Relaxed crystal structures

Na5RhO4 (C2/m), relaxed in r2SCAN:
{"group": "C2/m", "cell": {"a": 5.464, "b": 10.008, "c": 5.499, "beta": 109.16}, "sites": [["Na", "2a", 0, 0, 0], ["Na", "4g", 0, 0.3008, 0], ["Na", "4h", 0, 0.1852, 0.5], ["Rh", "2d", 0, 0.5, 0.5], ["O", "8j", 0.2188, 0.3622, 0.729]]}

RhAs2O6 (C2/m), relaxed in r2SCAN:
{"group": "C2/m", "cell": {"a": 4.929, "b": 8.239, "c": 4.585, "beta": 95.4}, "sites": [["Rh", "2a", 0, 0, 0], ["As", "4h", 0, 0.3344, 0.5], ["O", "4i", 0.6118, 0, 0.2801], ["O", "8j", 0.1676, 0.1838, 0.2776]]}

NaRh2OsO6 (C2/m), relaxed in r2SCAN:
{"group": "C2/m", "cell": {"a": 5.307, "b": 9.151, "c": 5.686, "beta": 105.15}, "sites": [["Os", "2a", 0, 0, 0], ["Rh", "4g", 0, 0.3321, 0], ["Na", "2d", 0, 0.5, 0.5], ["O", "4i", 0.723, 0, 0.1794], ["O", "8j", 0.2157, 0.1606, 0.1825]]}

Sr3RhO6 (R-3c), relaxed in r2SCAN:
{"group": "R-3c", "cell": {"a": 9.421, "c": 11.86}, "sites": [["Rh", "6b", 0, 0, 0], ["Sr", "18e", 0.349, 0, 0.25], ["O", "36f", 0.1791, 0.0204, 0.0924]]}

Na3Cr4O12 (R3), relaxed in r2SCAN:
{"group": "R3", "cell": {"a": 14.809, "c": 4.568}, "sites": [["Cr", "3a", 0, 0, 0], ["Cr", "9b", 0.0964, 0.1811, 0.5097], ["O", "9b", 0.108, 0.1082, 0.244], ["O", "9b", 0.0012, 0.1081, 0.7521], ["O", "9b", 0.0709, 0.265, 0.3709], ["O", "9b", 0.2061, 0.2437, 0.6807], ["Na", "9b", 0.884, 0.7443, -0.0348]]}

NaCr3O8 (C2/m), relaxed in r2SCAN:
{"group": "C2/m", "cell": {"a": 8.462, "b": 5.457, "c": 6.789, "beta": 90.52}, "sites": [["Cr", "2a", 0, 0, 0], ["Na", "2c", 0, 0, 0.5], ["Cr", "4i", 0.3604, 0, 0.226], ["O", "4i", 0.2247, 0, 0.0528], ["O", "4i", 0.2822, 0, 0.4375], ["O", "8j", 0.472, 0.2531, 0.2048]]}

Na2RhTiO6 (R3), relaxed in r2SCAN:
{"group": "R3", "cell": {"a": 5.178, "c": 15.562}, "sites": [["Rh", "3a", 0, 0, 0.163], ["Ti", "3a", 0, 0, 0.8543], ["Na", "3a", 0, 0, 0.3613], ["Na", "3a", 0, 0, 0.6482], ["O", "9b", 0.3205, 0.0406, 0.2416], ["O", "9b", 0.6689, 0.9478, 0.7684]]}

Rh2OsO6 (P42/mnm), relaxed in r2SCAN:
{"group": "P4_2/mnm", "cell": {"a": 4.498, "c": 9.338}, "sites": [["Os", "2a", 0, 0, 0], ["Rh", "4e", 0, 0, 0.3333], ["O", "4f", 0.2976, 0.2976, 0], ["O", "8j", 0.3113, 0.3113, 0.3361]]}
